Relaxed crystal structures

CuPd3O4 (Fmmm), relaxed in r2SCAN+U:
{"group": "Fmmm", "cell": {"a": 6.017, "b": 6.046, "c": 10.622}, "sites": [["Cu", "4a", 0, 0, 0], ["Pd", "4b", 0, 0, 0.5], ["Pd", "8f", 0.25, 0.25, 0.25], ["O", "16n", 0.2447, 0, 0.1228]]}
